Relaxed surfaces of Pd3S2 (R32)

Miller indices refer to the conventional cell with roughly a = 6.2 Å, c = 7.9 Å. A slab's termination, or an adsorbate's site, needn't be the most stable one. Unless it was free, the lattice is the bulk crystal's, which may come from another functional.

A (10-10) slab with S added as an adsorbate (15 Pd and 11 S atoms), relaxed in r2SCAN with the first 15 atoms held:
26
Lattice="6.1696 0 0 0 7.8147 0 0 0 22.2107" pbc="T T F"
S 0.037 6.733 5.816
S 6.074 3.305 6.267
Pd 4.586 5.167 6.391
Pd 4.554 7.809 6.873
Pd 3.995 2.619 6.967
Pd 0.839 5.259 7.48
Pd 1.407 2.649 8.025
S 2.972 4.534 7.955
S 2.885 0.801 8.171
Pd 0.675 0.038 8.403
Pd 3.74 2.594 9.663
S 6.124 5.957 9.786
Pd 4.455 0 9.855
S 6.124 1.857 9.924
Pd 3.74 5.221 10.048
Pd 0.666 7.803 11.272
S 2.921 7.027 11.492
S 3.003 3.404 11.732
Pd 1.394 5.161 11.661
Pd 3.994 5.283 12.782
Pd 4.558 0.093 12.901
Pd 1.332 2.195 12.902
S 6.107 4.593 13.448
Pd 4.649 2.794 13.544
S 3.005 1.251 14.169
S 6.056 1.136 14.301

A (10-10) slab (15 Pd and 10 S atoms), relaxed in r2SCAN with the first 15 atoms held:
25
Lattice="6.1696 0 0 0 7.8147 0 0 0 22.2107" pbc="T T F"
S 0.037 6.733 5.816
S 6.074 3.305 6.267
Pd 4.586 5.167 6.391
Pd 4.554 7.809 6.873
Pd 3.995 2.619 6.967
Pd 0.839 5.259 7.48
Pd 1.407 2.649 8.025
S 2.972 4.534 7.955
S 2.885 0.801 8.171
Pd 0.675 0.038 8.403
Pd 3.74 2.594 9.663
S 6.124 5.957 9.786
Pd 4.455 0 9.855
S 6.124 1.857 9.924
Pd 3.74 5.221 10.048
Pd 0.672 7.767 11.312
S 2.883 7.006 11.537
Pd 1.409 5.154 11.679
S 2.97 3.272 11.758
Pd 0.835 2.548 12.234
Pd 4.001 5.186 12.74
Pd 4.551 7.81 12.837
Pd 4.584 2.635 13.322
S 6.077 4.499 13.443
S 0.04 1.067 13.889
